Relaxed structures from a DFT study of CH3C(O)CHCCH2 adsorbed on Si-terminated NiSi2(111)

They can include metastable forms and reference structures, such as a clean host or a free molecule. Learned potentials proposed many of the starting structures, and made any amorphous part.

A slab (C5H6Ni36OSi72), relaxed in rev-vdW-DF2 with the first 54 atoms held:
120
Lattice="11.5344 0 0 -5.7672 9.9891 0 0 0 27.5" pbc="T T F"
Si 0 2.22 6
Si 3.845 2.22 6
Si 7.69 2.22 6
Si -1.922 5.55 6
Si 1.922 5.55 6
Si 5.767 5.55 6
Si -3.845 8.879 6
Si 0 8.879 6
Si 3.845 8.879 6
Ni 1.922 1.11 6.785
Ni 5.767 1.11 6.785
Ni 9.612 1.11 6.785
Ni 0 4.44 6.785
Ni 3.845 4.44 6.785
Ni 7.69 4.44 6.785
Ni -1.922 7.769 6.785
Ni 1.922 7.769 6.785
Ni 5.767 7.769 6.785
Si 0 0 7.57
Si 3.845 0 7.57
Si 7.69 0 7.57
Si -1.922 3.33 7.57
Si 1.922 3.33 7.57
Si 5.767 3.33 7.57
Si -3.845 6.659 7.57
Si 0 6.659 7.57
Si 3.845 6.659 7.57
Si 1.922 1.11 9.139
Si 5.767 1.11 9.139
Si 9.612 1.11 9.139
Si 0 4.44 9.139
Si 3.845 4.44 9.139
Si 7.69 4.44 9.139
Si -1.922 7.769 9.139
Si 1.922 7.769 9.139
Si 5.767 7.769 9.139
Ni 0 0 9.924
Ni 3.845 0 9.924
Ni 7.69 0 9.924
Ni -1.922 3.33 9.924
Ni 1.922 3.33 9.924
Ni 5.767 3.33 9.924
Ni -3.845 6.659 9.924
Ni 0 6.659 9.924
Ni 3.845 6.659 9.924
Si 0 2.22 10.709
Si 3.845 2.22 10.709
Si 7.69 2.22 10.709
Si -1.922 5.55 10.709
Si 1.922 5.55 10.709
Si 5.767 5.55 10.709
Si -3.845 8.879 10.709
Si 0 8.879 10.709
Si 3.845 8.879 10.709
Si -1.887 3.318 12.273
Si 1.951 3.304 12.276
Si 5.791 3.319 12.279
Si -3.812 6.634 12.285
Si 0.055 6.639 12.266
Si 3.871 6.631 12.28
Si -5.745 9.965 12.275
Si -1.892 9.969 12.275
Si 1.949 9.985 12.267
Ni -1.854 5.54 13.036
Ni 0.047 8.858 13.046
Ni 3.851 8.86 13.05
Ni 0.026 2.192 13.054
Ni 3.876 2.198 13.06
Ni 7.722 2.221 13.07
Ni 1.963 5.51 13.091
Ni 5.793 5.528 13.077
Ni -3.814 8.86 13.052
Si 1.957 1.089 13.849
Si 5.803 1.086 13.827
Si 9.638 1.086 13.842
Si 7.747 4.455 13.835
Si -1.88 7.754 13.825
Si 5.787 7.759 13.819
Si 0.038 4.403 13.875
Si 3.889 4.402 13.899
Si 1.949 7.731 13.872
Si 0.063 2.149 15.434
Si 7.729 2.24 15.43
Si -1.815 5.531 15.415
Si 0.059 8.843 15.425
Si -3.811 8.858 15.439
Si 3.835 8.857 15.434
Si 3.878 2.165 15.458
Si 1.97 5.471 15.49
Si 5.794 5.521 15.491
Ni 5.82 1.075 16.109
Ni 9.625 1.089 16.147
Ni 7.784 4.547 16.107
Ni -1.867 7.749 16.109
Ni 5.755 7.773 16.094
Ni 1.967 1.058 16.164
Ni 0.024 4.346 16.197
Ni 3.918 4.363 16.223
Ni 1.944 7.693 16.187
Si 1.966 3.273 16.926
Si 5.915 3.28 16.942
Si -0.005 6.595 16.921
Si 3.896 6.615 16.913
Si -3.853 6.717 16.869
Si 1.949 9.943 16.894
Si -5.752 9.963 16.885
Si -1.859 9.953 16.878
Si 9.592 3.26 16.953
C 8.326 4.04 18.104
C 7.009 3.373 18.55
O -3.932 6.853 18.551
H 7.138 2.355 18.963
C -2.601 4.969 19.09
H 6.527 3.992 19.326
C -2.96 6.25 19.315
H -1.808 4.567 19.732
H -1.903 8.023 19.846
C -2.376 7.157 20.341
H -1.627 6.638 20.951
H -3.168 7.552 20.995

A slab (C5H6Ni36OSi72), relaxed in rev-vdW-DF2 with the first 54 atoms held:
120
Lattice="11.5344 0 0 -5.7672 9.9891 0 0 0 27.5" pbc="T T F"
Si 0 2.22 6
Si 3.845 2.22 6
Si 7.69 2.22 6
Si -1.922 5.55 6
Si 1.922 5.55 6
Si 5.767 5.55 6
Si -3.845 8.879 6
Si 0 8.879 6
Si 3.845 8.879 6
Ni 1.922 1.11 6.785
Ni 5.767 1.11 6.785
Ni 9.612 1.11 6.785
Ni 0 4.44 6.785
Ni 3.845 4.44 6.785
Ni 7.69 4.44 6.785
Ni -1.922 7.769 6.785
Ni 1.922 7.769 6.785
Ni 5.767 7.769 6.785
Si 0 0 7.57
Si 3.845 0 7.57
Si 7.69 0 7.57
Si -1.922 3.33 7.57
Si 1.922 3.33 7.57
Si 5.767 3.33 7.57
Si -3.845 6.659 7.57
Si 0 6.659 7.57
Si 3.845 6.659 7.57
Si 1.922 1.11 9.139
Si 5.767 1.11 9.139
Si 9.612 1.11 9.139
Si 0 4.44 9.139
Si 3.845 4.44 9.139
Si 7.69 4.44 9.139
Si -1.922 7.769 9.139
Si 1.922 7.769 9.139
Si 5.767 7.769 9.139
Ni 0 0 9.924
Ni 3.845 0 9.924
Ni 7.69 0 9.924
Ni -1.922 3.33 9.924
Ni 1.922 3.33 9.924
Ni 5.767 3.33 9.924
Ni -3.845 6.659 9.924
Ni 0 6.659 9.924
Ni 3.845 6.659 9.924
Si 0 2.22 10.709
Si 3.845 2.22 10.709
Si 7.69 2.22 10.709
Si -1.922 5.55 10.709
Si 1.922 5.55 10.709
Si 5.767 5.55 10.709
Si -3.845 8.879 10.709
Si 0 8.879 10.709
Si 3.845 8.879 10.709
Si -1.883 3.312 12.281
Si 1.959 3.307 12.28
Si 5.802 3.309 12.279
Si -3.814 6.641 12.275
Si 0.021 6.65 12.278
Si 3.868 6.632 12.265
Si -5.729 9.965 12.281
Si -1.891 9.97 12.276
Si 1.956 9.966 12.274
Ni 7.733 2.192 13.047
Ni 5.791 5.537 13.035
Ni 0.046 2.2 13.066
Ni 3.887 2.195 13.055
Ni -1.895 5.526 13.066
Ni 1.945 5.53 13.054
Ni 3.88 8.835 13.052
Ni -3.815 8.856 13.064
Ni 0.04 8.877 13.074
Si 9.663 1.07 13.813
Si 3.882 4.414 13.841
Si 7.698 4.422 13.836
Si 1.986 1.09 13.873
Si 5.799 1.109 13.896
Si 0.023 4.417 13.86
Si 1.951 7.747 13.859
Si 5.808 7.721 13.874
Si -1.885 7.753 13.855
Si 7.801 2.172 15.4
Si 1.913 5.536 15.43
Si -3.787 8.834 15.447
Si 3.904 8.813 15.428
Si 0.082 2.171 15.463
Si 3.935 2.221 15.501
Si -1.893 5.525 15.474
Si 5.788 5.481 15.464
Si 0.06 8.883 15.464
Ni 9.693 1.037 16.09
Ni 7.71 4.4 16.098
Ni 3.798 4.453 16.08
Ni 1.997 1.059 16.164
Ni 5.87 1.115 16.229
Ni 0.022 4.394 16.16
Ni 1.959 7.745 16.163
Ni 5.828 7.729 16.166
Ni -1.854 7.757 16.153
Si -1.877 3.263 16.898
Si 1.958 3.3 16.897
Si -3.794 6.609 16.911
Si 0.044 6.61 16.895
Si 3.883 6.621 16.871
Si -5.707 9.945 16.874
Si -1.85 9.976 16.903
Si 2.016 9.954 16.909
Si 6.37 2.979 17.445
O 5.122 3.659 18.48
C 9.142 3.127 18.746
C 7.658 3.327 18.766
H 9.428 2.127 19.116
H -1.865 3.882 19.355
C 5.626 4.194 19.592
C 7.003 4.051 19.77
H 4.267 5.794 19.907
C 4.669 4.923 20.457
H 7.512 4.505 20.624
H 3.807 4.283 20.703
H 5.149 5.27 21.38

A slab (C5H6Ni36OSi72), relaxed in rev-vdW-DF2 with the first 54 atoms held:
120
Lattice="11.5344 0 0 -5.7672 9.9891 0 0 0 27.5" pbc="T T F"
Si 0 2.22 6
Si 3.845 2.22 6
Si 7.69 2.22 6
Si -1.922 5.55 6
Si 1.922 5.55 6
Si 5.767 5.55 6
Si -3.845 8.879 6
Si 0 8.879 6
Si 3.845 8.879 6
Ni 1.922 1.11 6.785
Ni 5.767 1.11 6.785
Ni 9.612 1.11 6.785
Ni 0 4.44 6.785
Ni 3.845 4.44 6.785
Ni 7.69 4.44 6.785
Ni -1.922 7.769 6.785
Ni 1.922 7.769 6.785
Ni 5.767 7.769 6.785
Si 0 0 7.57
Si 3.845 0 7.57
Si 7.69 0 7.57
Si -1.922 3.33 7.57
Si 1.922 3.33 7.57
Si 5.767 3.33 7.57
Si -3.845 6.659 7.57
Si 0 6.659 7.57
Si 3.845 6.659 7.57
Si 1.922 1.11 9.139
Si 5.767 1.11 9.139
Si 9.612 1.11 9.139
Si 0 4.44 9.139
Si 3.845 4.44 9.139
Si 7.69 4.44 9.139
Si -1.922 7.769 9.139
Si 1.922 7.769 9.139
Si 5.767 7.769 9.139
Ni 0 0 9.924
Ni 3.845 0 9.924
Ni 7.69 0 9.924
Ni -1.922 3.33 9.924
Ni 1.922 3.33 9.924
Ni 5.767 3.33 9.924
Ni -3.845 6.659 9.924
Ni 0 6.659 9.924
Ni 3.845 6.659 9.924
Si 0 2.22 10.709
Si 3.845 2.22 10.709
Si 7.69 2.22 10.709
Si -1.922 5.55 10.709
Si 1.922 5.55 10.709
Si 5.767 5.55 10.709
Si -3.845 8.879 10.709
Si 0 8.879 10.709
Si 3.845 8.879 10.709
Si -1.889 3.317 12.269
Si 1.956 3.31 12.274
Si 5.803 3.314 12.279
Si -3.814 6.64 12.276
Si 0.025 6.635 12.265
Si 3.875 6.641 12.278
Si -5.739 9.969 12.278
Si -1.892 9.967 12.281
Si 1.956 9.968 12.277
Ni 1.945 5.527 13.05
Ni 0.032 8.84 13.047
Ni 0.033 2.208 13.054
Ni 3.881 2.202 13.065
Ni 7.736 2.208 13.052
Ni -1.891 5.532 13.077
Ni 5.804 5.53 13.061
Ni -3.812 8.854 13.057
Ni 3.875 8.858 13.065
Si 1.955 1.086 13.835
Si 5.811 1.079 13.787
Si 3.876 4.425 13.828
Si 9.654 1.092 13.854
Si 0.031 4.42 13.868
Si 7.721 4.418 13.867
Si 1.956 7.74 13.854
Si 5.802 7.747 13.86
Si -1.889 7.753 13.873
Si 0.055 2.199 15.439
Si 1.956 5.512 15.433
Si 0.065 8.826 15.444
Si 3.912 2.186 15.475
Si 7.762 2.184 15.45
Si -1.89 5.528 15.461
Si 5.815 5.515 15.469
Si -3.803 8.842 15.458
Si 3.89 8.847 15.452
Ni 5.855 1.049 16.031
Ni 1.973 1.08 16.119
Ni 3.877 4.418 16.104
Ni 9.684 1.077 16.163
Ni 0.035 4.414 16.182
Ni 7.723 4.399 16.17
Ni 1.979 7.719 16.161
Ni 5.813 7.738 16.166
Ni -1.876 7.758 16.182
Si 3.926 0.014 16.925
Si 5.773 3.236 16.937
Si -1.892 3.296 16.887
Si 1.99 3.29 16.902
Si -3.797 6.626 16.911
Si 0.041 6.644 16.895
Si 3.891 6.61 16.882
Si -5.703 9.964 16.879
Si 1.956 9.965 16.898
O 4.106 0.301 18.575
C 5.506 3.077 18.812
H 7.361 4.064 19.203
C 3.641 1.357 19.319
H 1.611 0.7 19.429
C 4.255 2.562 19.404
C 6.449 3.619 19.61
C 2.426 0.999 20.111
H 3.779 3.251 20.11
H 2.082 1.833 20.735
H 6.34 3.622 20.7
H 2.643 0.129 20.751
